Relaxed structures: Pna21 MgSiN2(010) on P43212 ZnP2(001)

1 cell of MgSiN2(010) on 1 of ZnP2(001), with [001] along [100]; the film is strained by +1.3% and −4.3% in the plane and +1.8% along its normal. The learned potential PET-MAD placed the film on the substrate, for up to three pairs of terminations. DFT then relaxed up to 6 Å on each side of the interface, with the rest of the substrate held and the rest of the film rigid, and the same atoms of each slab alone.

The interface (12 Mg, 24 N, 16 P, 12 Si and 8 Zn atoms), relaxed in r2SCAN+rVV10:
72
Lattice="5.0366 0 0 0 5.0366 0 0 0 50.4" pbc="T T F"
P 3.63 1.012 6.956
Zn 2.032 4.403 7.363
P 2.632 2.392 8.306
P 0.034 0.035 8.351
P 0.971 1.59 9.549
Zn 4.339 3.268 9.696
Zn 1.743 0.681 11.548
P 3.431 4.037 11.702
P 2.56 2.422 12.931
P 4.995 4.94 12.896
P 4.124 1.519 14.125
Zn 0.775 3.2 14.279
Zn 3.2 0.775 16.14
P 1.519 4.124 16.294
P 2.422 2.56 17.488
P 4.94 4.995 17.523
P 4.032 3.412 18.716
Zn 0.7 1.755 18.867
Zn 3.249 4.308 20.719
P 1.693 1.068 20.875
P 0.046 0.105 21.854
P 2.497 2.618 22.32
P 0.802 3.664 23.233
Zn 4.526 1.785 23.38
N 0.301 1.142 25.057
Mg 2.385 1.153 25.188
N 3.264 4.322 25.438
Si 4.935 4.567 25.352
N 0.734 3.877 26.668
Si 2.465 3.725 26.843
Mg 4.961 2.001 26.856
N 2.87 2.057 27.041
N 2.894 4.585 28.303
Si 2.424 1.211 28.493
Mg 5.001 4.489 28.514
N 0.69 1.359 28.698
N 3.21 1.794 29.931
Si 4.943 1.931 30.135
Mg 2.476 3.707 30.132
N 0.365 3.592 30.339
N 0.366 1.073 31.582
Mg 2.481 1.196 31.79
Si 4.948 4.45 31.782
N 3.214 4.313 31.983
N 0.697 3.869 33.218
Mg 4.997 1.957 33.416
Si 2.429 3.741 33.42
N 2.892 2.086 33.626
N 2.891 4.603 34.859
Si 2.429 1.222 35.064
Mg 4.996 4.476 35.067
N 0.696 1.351 35.265
N 3.213 1.794 36.502
Si 4.947 1.932 36.701
Mg 2.48 3.714 36.694
N 0.365 3.592 36.901
N 0.366 1.073 38.144
Si 4.948 4.45 38.345
Mg 2.481 1.196 38.352
N 3.215 4.315 38.55
N 0.695 3.881 39.785
Mg 4.998 1.97 39.94
Si 2.427 3.739 39.988
N 2.892 2.076 40.175
N 2.881 4.587 41.437
Si 2.452 1.208 41.619
Mg 4.986 4.523 41.666
N 0.716 1.335 41.793
N 3.237 1.809 43.031
Si 4.868 2.181 42.961
Mg 2.417 3.686 43.304
N 0.391 3.624 43.475

The strained slab of Pna21 MgSiN2(010) alone (12 Mg, 24 N and 12 Si atoms), relaxed in r2SCAN+rVV10:
48
Lattice="5.0366 0 0 0 5.0366 0 0 0 32" pbc="T T F"
N 0.381 1.107 6.755
Mg 2.409 1.168 6.928
N 3.224 4.33 7.203
Si 4.857 4.695 7.264
N 0.705 3.849 8.438
Mg 4.976 2 8.564
Si 2.442 3.723 8.614
N 2.876 2.062 8.798
N 2.881 4.586 10.064
Si 2.417 1.214 10.248
Mg 4.989 4.484 10.291
N 0.683 1.357 10.448
N 3.204 1.792 11.688
Si 4.938 1.927 11.889
Mg 2.469 3.704 11.894
N 0.36 3.588 12.096
N 0.361 1.07 13.339
Mg 2.476 1.193 13.547
Si 4.943 4.446 13.54
N 3.209 4.309 13.741
N 0.692 3.865 14.976
Mg 4.992 1.953 15.173
Si 2.424 3.737 15.178
N 2.887 2.082 15.384
N 2.886 4.6 16.616
Si 2.424 1.218 16.822
Mg 4.991 4.472 16.825
N 0.692 1.347 17.023
N 3.208 1.791 18.259
Si 4.942 1.928 18.459
Mg 2.475 3.711 18.451
N 0.36 3.588 18.659
N 0.361 1.07 19.902
Mg 2.476 1.193 20.11
Si 4.943 4.446 20.102
N 3.21 4.311 20.307
N 0.69 3.877 21.543
Mg 4.993 1.966 21.698
Si 2.422 3.736 21.745
N 2.887 2.072 21.933
N 2.877 4.583 23.195
Si 2.447 1.205 23.377
Mg 4.981 4.519 23.424
N 0.712 1.331 23.551
Si 4.863 2.178 24.719
N 3.232 1.805 24.789
Mg 2.412 3.683 25.061
N 0.386 3.621 25.232

The interface (12 Mg, 24 N, 16 P, 12 Si and 8 Zn atoms), relaxed in r2SCAN+rVV10:
72
Lattice="5.0366 0 0 0 5.0366 0 0 0 50.4" pbc="T T F"
P 3.63 1.012 6.957
Zn 2.032 4.403 7.365
P 2.632 2.392 8.307
P 0.034 0.035 8.352
P 0.971 1.59 9.55
Zn 4.339 3.268 9.697
Zn 1.743 0.681 11.549
P 3.431 4.037 11.703
P 2.56 2.422 12.932
P 4.995 4.94 12.897
P 4.124 1.519 14.126
Zn 0.775 3.2 14.28
Zn 3.2 0.775 16.141
P 1.519 4.124 16.295
P 2.422 2.56 17.489
P 4.94 4.995 17.524
P 4.046 3.44 18.721
Zn 0.663 1.735 18.862
Zn 3.297 4.379 20.727
P 1.47 0.876 20.868
P 2.443 2.534 21.879
P 5.01 0.077 22.274
P 0.994 3.346 23.178
Zn 4.064 2.236 23.462
N 3.625 3.31 25.052
Mg 4.42 0.15 25.287
Si 1.964 3.608 25.313
N 1.425 0.166 25.489
N 1.409 2.668 26.662
Si 1.892 1.012 26.893
Mg 4.368 2.739 26.892
N 3.626 0.846 27.092
N 1.107 0.448 28.344
Si 4.41 0.284 28.536
Mg 1.833 3.559 28.52
N 3.951 3.656 28.726
N 3.942 1.145 29.975
Mg 1.84 1.034 30.188
Si 4.406 2.806 30.176
N 1.103 2.947 30.375
N 3.621 3.391 31.61
Mg 4.357 0.266 31.808
Si 1.888 3.519 31.812
N 1.425 0.137 32.018
N 1.426 2.656 33.251
Si 1.888 1.001 33.456
Mg 4.358 2.784 33.459
N 3.621 0.872 33.657
N 1.104 0.429 34.893
Si 4.407 0.291 35.093
Mg 1.838 3.546 35.086
N 3.952 3.668 35.293
N 3.951 1.15 36.536
Mg 1.837 1.027 36.744
Si 4.406 2.81 36.737
N 1.103 2.947 36.938
N 3.621 3.391 38.173
Mg 4.357 0.266 38.371
Si 1.888 3.519 38.375
N 1.429 0.141 38.581
N 1.434 2.662 39.819
Si 1.889 1.001 40.024
Mg 4.36 2.78 39.992
N 3.626 0.859 40.211
N 1.105 0.418 41.461
Si 4.409 0.29 41.657
Mg 1.876 3.554 41.676
N 3.933 3.674 41.838
Si 4.64 2.659 43.003
N 3.905 1.15 43.075
Mg 1.877 1.05 43.342
N 1.141 2.934 43.48

The strained slab of Pna21 MgSiN2(010) alone (12 Mg, 24 N and 12 Si atoms), relaxed in r2SCAN+rVV10:
48
Lattice="5.0366 0 0 0 5.0366 0 0 0 32" pbc="T T F"
N 3.654 3.402 6.772
Mg 4.389 0.25 6.921
N 1.38 0.15 7.191
Si 2.116 3.676 7.256
N 1.411 2.663 8.429
Si 1.887 1.007 8.611
Mg 4.386 2.779 8.579
N 3.62 0.875 8.806
N 1.104 0.438 10.06
Si 4.403 0.294 10.245
Mg 1.838 3.556 10.279
N 3.947 3.666 10.446
N 3.938 1.149 11.694
Mg 1.832 1.032 11.909
Si 4.398 2.811 11.895
N 1.096 2.947 12.1
N 3.614 3.39 13.335
Mg 4.35 0.266 13.532
Si 1.881 3.518 13.537
N 1.418 0.137 13.743
N 1.419 2.656 14.975
Si 1.881 1.001 15.181
Mg 4.351 2.783 15.184
N 3.614 0.872 15.382
N 1.097 0.428 16.618
Si 4.399 0.291 16.818
Mg 1.831 3.545 16.81
N 3.945 3.667 17.018
N 3.944 1.149 18.261
Mg 1.829 1.026 18.469
Si 4.399 2.809 18.462
N 1.096 2.947 18.663
N 3.614 3.39 19.898
Mg 4.35 0.266 20.095
Si 1.881 3.518 20.099
N 1.422 0.141 20.306
N 1.427 2.661 21.544
Si 1.882 1 21.748
Mg 4.353 2.78 21.716
N 3.619 0.859 21.935
N 1.098 0.418 23.186
Si 4.402 0.289 23.382
Mg 1.869 3.554 23.4
N 3.925 3.673 23.563
Si 4.633 2.659 24.727
N 3.897 1.149 24.8
Mg 1.87 1.05 25.066
N 1.134 2.933 25.205
